Relaxed structures from a DFT study of CHNH adsorbed on Ni(111)

They can include metastable forms and reference structures, such as a clean host or a free molecule. Learned potentials proposed many of the starting structures, and made any amorphous part.

A slab (CH2NNi64, net moment 38.7 μB), relaxed in rev-vdW-DF2 with the first 32 atoms held:
68
Lattice="9.8909 0 0 -4.9455 8.5658 0 0 0 22.5" pbc="T T F"
Ni 0 0 6
Ni 2.473 0 6
Ni 4.946 0 6
Ni 7.418 0 6
Ni -1.236 2.141 6
Ni 1.236 2.141 6
Ni 3.709 2.141 6
Ni 6.182 2.141 6
Ni -2.473 4.283 6
Ni 0 4.283 6
Ni 2.473 4.283 6
Ni 4.946 4.283 6
Ni -3.709 6.424 6
Ni -1.236 6.424 6
Ni 1.236 6.424 6
Ni 3.709 6.424 6
Ni 0 1.428 8.019
Ni 2.473 1.428 8.019
Ni 4.946 1.428 8.019
Ni 7.418 1.428 8.019
Ni -1.236 3.569 8.019
Ni 1.236 3.569 8.019
Ni 3.709 3.569 8.019
Ni 6.182 3.569 8.019
Ni -2.473 5.71 8.019
Ni 0 5.71 8.019
Ni 2.473 5.71 8.019
Ni 4.946 5.71 8.019
Ni -3.709 7.852 8.019
Ni -1.236 7.852 8.019
Ni 1.236 7.852 8.019
Ni 3.709 7.852 8.019
Ni 1.235 0.724 10.036
Ni 3.709 0.714 10.028
Ni 6.187 0.708 10.024
Ni 8.657 0.72 10.048
Ni 7.425 2.848 10.036
Ni -0.009 2.86 10.039
Ni 2.463 2.851 10.036
Ni 4.945 2.854 10.025
Ni -1.226 4.994 10.036
Ni 1.232 4.991 10.049
Ni 3.72 4.99 10.022
Ni -2.472 7.139 10.025
Ni 0.007 7.136 10.024
Ni 2.485 7.131 10.019
Ni 4.956 7.132 10.022
Ni 6.212 4.979 10.053
Ni 2.468 0.012 12.023
Ni 4.938 0.004 12.031
Ni 3.695 2.139 12.023
Ni 6.137 2.113 12.008
Ni 2.523 4.299 12.017
Ni 4.961 4.275 12.023
Ni -3.695 6.414 12.023
Ni 3.726 6.414 12.023
Ni -1.234 6.476 12.008
Ni 1.265 6.46 12.023
Ni 2.455 8.522 12.023
Ni 4.956 8.513 12.017
Ni 8.598 2.013 12.115
Ni 1.205 2.158 12.089
Ni -2.454 4.271 12.083
Ni 0.082 4.394 12.118
C -0.005 2.849 13.411
N -1.192 3.548 13.439
H 0.425 2.594 14.394
H -1.567 3.77 14.37

A slab (CH2NNi64, net moment 38.6 μB), relaxed in rev-vdW-DF2 with the first 32 atoms held:
68
Lattice="9.8909 0 0 -4.9455 8.5658 0 0 0 22.5" pbc="T T F"
Ni 0 0 6
Ni 2.473 0 6
Ni 4.946 0 6
Ni 7.418 0 6
Ni -1.236 2.141 6
Ni 1.236 2.141 6
Ni 3.709 2.141 6
Ni 6.182 2.141 6
Ni -2.473 4.283 6
Ni 0 4.283 6
Ni 2.473 4.283 6
Ni 4.946 4.283 6
Ni -3.709 6.424 6
Ni -1.236 6.424 6
Ni 1.236 6.424 6
Ni 3.709 6.424 6
Ni 0 1.428 8.019
Ni 2.473 1.428 8.019
Ni 4.946 1.428 8.019
Ni 7.418 1.428 8.019
Ni -1.236 3.569 8.019
Ni 1.236 3.569 8.019
Ni 3.709 3.569 8.019
Ni 6.182 3.569 8.019
Ni -2.473 5.71 8.019
Ni 0 5.71 8.019
Ni 2.473 5.71 8.019
Ni 4.946 5.71 8.019
Ni -3.709 7.852 8.019
Ni -1.236 7.852 8.019
Ni 1.236 7.852 8.019
Ni 3.709 7.852 8.019
Ni 1.248 0.705 10.039
Ni 3.715 0.708 10.036
Ni 6.181 0.708 10.034
Ni 8.658 0.713 10.027
Ni 2.484 2.846 10.038
Ni 0.004 2.853 10.022
Ni 7.415 2.854 10.026
Ni -1.236 5.006 10.034
Ni 1.241 4.989 10.027
Ni 3.714 4.99 10.029
Ni 6.184 4.992 10.028
Ni 0.005 7.13 10.023
Ni 2.477 7.136 10.028
Ni 4.951 7.136 10.027
Ni 4.931 2.838 10.06
Ni -2.47 7.153 10.055
Ni -1.236 2.143 12.025
Ni 6.213 2.14 12.021
Ni 1.194 2.166 11.999
Ni -2.466 4.285 12.028
Ni -0.001 4.285 12.025
Ni 2.477 4.29 12.024
Ni 4.957 4.284 12.03
Ni -1.221 6.409 12.045
Ni 1.27 6.396 12.022
Ni 3.721 6.417 12.03
Ni 6.172 6.403 12.024
Ni 2.499 8.558 12.028
Ni 4.93 8.558 12.02
Ni 3.726 2.165 12.129
Ni -2.507 8.54 12.127
Ni 0.079 8.517 12.067
C -1.065 8.46 13.537
N 3.216 1.074 13.602
H -1.01 7.834 14.44
H 2.721 1.335 14.463

A slab (CH2NNi64, net moment 38.6 μB), relaxed in rev-vdW-DF2 with the first 32 atoms held:
68
Lattice="9.8909 0 0 -4.9455 8.5658 0 0 0 22.5" pbc="T T F"
Ni 0 0 6
Ni 2.473 0 6
Ni 4.946 0 6
Ni 7.418 0 6
Ni -1.236 2.141 6
Ni 1.236 2.141 6
Ni 3.709 2.141 6
Ni 6.182 2.141 6
Ni -2.473 4.283 6
Ni 0 4.283 6
Ni 2.473 4.283 6
Ni 4.946 4.283 6
Ni -3.709 6.424 6
Ni -1.236 6.424 6
Ni 1.236 6.424 6
Ni 3.709 6.424 6
Ni 0 1.428 8.019
Ni 2.473 1.428 8.019
Ni 4.946 1.428 8.019
Ni 7.418 1.428 8.019
Ni -1.236 3.569 8.019
Ni 1.236 3.569 8.019
Ni 3.709 3.569 8.019
Ni 6.182 3.569 8.019
Ni -2.473 5.71 8.019
Ni 0 5.71 8.019
Ni 2.473 5.71 8.019
Ni 4.946 5.71 8.019
Ni -3.709 7.852 8.019
Ni -1.236 7.852 8.019
Ni 1.236 7.852 8.019
Ni 3.709 7.852 8.019
Ni 1.246 0.718 10.026
Ni 3.714 0.714 10.028
Ni 6.187 0.71 10.027
Ni 8.662 0.711 10.027
Ni 0.006 2.859 10.033
Ni 4.949 2.854 10.029
Ni 7.426 2.853 10.029
Ni -1.234 4.997 10.023
Ni 1.239 4.994 10.037
Ni 3.706 4.991 10.037
Ni 6.184 4.997 10.026
Ni -2.456 7.135 10.032
Ni 2.467 7.13 10.039
Ni 4.95 7.136 10.022
Ni 2.477 2.876 10.06
Ni 0.02 7.129 10.055
Ni 4.944 0.02 12.024
Ni 7.431 0.016 12.019
Ni 1.235 2.116 12.02
Ni 3.72 2.131 12.03
Ni 6.185 2.135 12.031
Ni 8.65 2.122 12.028
Ni 4.966 4.273 12.023
Ni 7.393 4.269 12.023
Ni -3.695 6.424 12.024
Ni -1.247 6.421 12.041
Ni 3.764 6.445 12
Ni -4.934 8.565 12.026
Ni -2.464 8.559 12.028
Ni -0.065 4.239 12.07
Ni 2.504 4.255 12.131
Ni 1.24 6.467 12.13
C 0.467 5.245 13.541
N 1.821 5.255 13.603
H -0.107 5.497 14.445
H 2.293 5.563 14.461

A slab (CH2NNi64, net moment 38.8 μB), relaxed in rev-vdW-DF2 with the first 32 atoms held:
68
Lattice="9.8909 0 0 -4.9455 8.5658 0 0 0 22.5" pbc="T T F"
Ni 0 0 6
Ni 2.473 0 6
Ni 4.946 0 6
Ni 7.418 0 6
Ni -1.236 2.141 6
Ni 1.236 2.141 6
Ni 3.709 2.141 6
Ni 6.182 2.141 6
Ni -2.473 4.283 6
Ni 0 4.283 6
Ni 2.473 4.283 6
Ni 4.946 4.283 6
Ni -3.709 6.424 6
Ni -1.236 6.424 6
Ni 1.236 6.424 6
Ni 3.709 6.424 6
Ni 0 1.428 8.019
Ni 2.473 1.428 8.019
Ni 4.946 1.428 8.019
Ni 7.418 1.428 8.019
Ni -1.236 3.569 8.019
Ni 1.236 3.569 8.019
Ni 3.709 3.569 8.019
Ni 6.182 3.569 8.019
Ni -2.473 5.71 8.019
Ni 0 5.71 8.019
Ni 2.473 5.71 8.019
Ni 4.946 5.71 8.019
Ni -3.709 7.852 8.019
Ni -1.236 7.852 8.019
Ni 1.236 7.852 8.019
Ni 3.709 7.852 8.019
Ni 1.248 0.708 10.019
Ni 3.712 0.715 10.027
Ni 6.188 0.713 10.027
Ni 8.666 0.707 10.02
Ni 0.001 2.857 10.039
Ni 2.471 2.87 10.043
Ni 4.945 2.856 10.028
Ni 7.422 2.85 10.026
Ni -1.228 4.986 10.043
Ni 1.229 5.001 10.039
Ni 3.695 4.99 10.043
Ni 6.183 4.994 10.026
Ni -2.448 7.124 10.039
Ni 0.014 7.136 10.042
Ni 2.472 7.136 10.039
Ni 4.956 7.131 10.019
Ni 4.948 0.048 12.019
Ni 7.444 0.034 12.021
Ni 1.245 2.086 12.009
Ni 6.174 2.146 12.031
Ni 8.638 2.102 12.021
Ni 3.706 2.15 12.024
Ni 4.936 4.281 12.024
Ni 7.378 4.257 12.019
Ni -3.686 6.418 12.02
Ni 3.762 6.445 12.009
Ni -2.456 8.55 12.02
Ni -4.928 8.556 12.022
Ni -0.062 4.171 12.118
Ni 2.45 4.296 12.103
Ni -1.201 6.404 12.088
Ni 1.302 6.535 12.118
C 0.003 5.714 13.421
N 1.189 5.018 13.464
H 1.558 4.8 14.4
H -0.439 5.973 14.398
